Relaxed crystal structures

Sc9Re12Ru8N6 (P312), relaxed in r2SCAN:
{"group": "P312", "cell": {"a": 5.507, "c": 18.589}, "sites": [["Sc", "1a", 0, 0, 0], ["Sc", "1c", "1/3", "2/3", 0], ["Sc", "1e", "2/3", "1/3", 0], ["N", "6l", 0.3358, 0.0001, 0.0713], ["Sc", "6l", 0.6748, -0.0003, 0.1368], ["Ru", "2g", 0, 0, 0.2651], ["Ru", "6l", 0.4823, 0.0026, 0.2678], ["Re", "2i", "2/3", "1/3", 0.3812], ["Re", "6l", 0.17, 0.3329, 0.3798], ["Re", "1b", 0, 0, 0.5], ["Re", "3k", 0.4998, 0.5002, 0.5]]}

Sc9Re12Ir8N6 (P312), relaxed in r2SCAN:
{"group": "P312", "cell": {"a": 5.51, "c": 18.667}, "sites": [["Sc", "1a", 0, 0, 0], ["Sc", "1c", "1/3", "2/3", 0], ["Sc", "1e", "2/3", "1/3", 0], ["N", "6l", 0.3366, 0.0001, 0.071], ["Sc", "6l", 0.6779, -0.0003, 0.1361], ["Ir", "2g", 0, 0, 0.2627], ["Ir", "6l", 0.4871, 0.0031, 0.266], ["Re", "2i", "2/3", "1/3", 0.3822], ["Re", "6l", 0.1683, 0.3338, 0.3817], ["Re", "1b", 0, 0, 0.5], ["Re", "3k", 0.4999, 0.5001, 0.5]]}

Sc15W8Ru24N12 (P-3), relaxed in r2SCAN:
{"group": "P-3", "cell": {"a": 5.485, "c": 30.366}, "sites": [["Sc", "1a", 0, 0, 0], ["Sc", "2d", "1/3", "2/3", 0], ["N", "6g", 0.3334, 0.0004, 0.0433], ["Sc", "6g", 0.6662, -0.0002, 0.0843], ["N", "2c", 0, 0, 0.1302], ["N", "2d", "1/3", "2/3", 0.1297], ["N", "2d", "1/3", "2/3", 0.8698], ["Sc", "6g", 0.3323, -0.0012, 0.1689], ["W", "2d", "1/3", "2/3", 0.2554], ["Ru", "6g", 0.8502, 0.658, 0.2494], ["W", "2d", "1/3", "2/3", 0.6756], ["Ru", "6g", 0.1612, 0.3281, 0.3206], ["W", "2d", "1/3", "2/3", 0.3937], ["Ru", "6g", 0.8336, 0.667, 0.3926], ["W", "2d", "1/3", "2/3", 0.5353], ["Ru", "6g", 0.167, 0.3336, 0.4642]]}
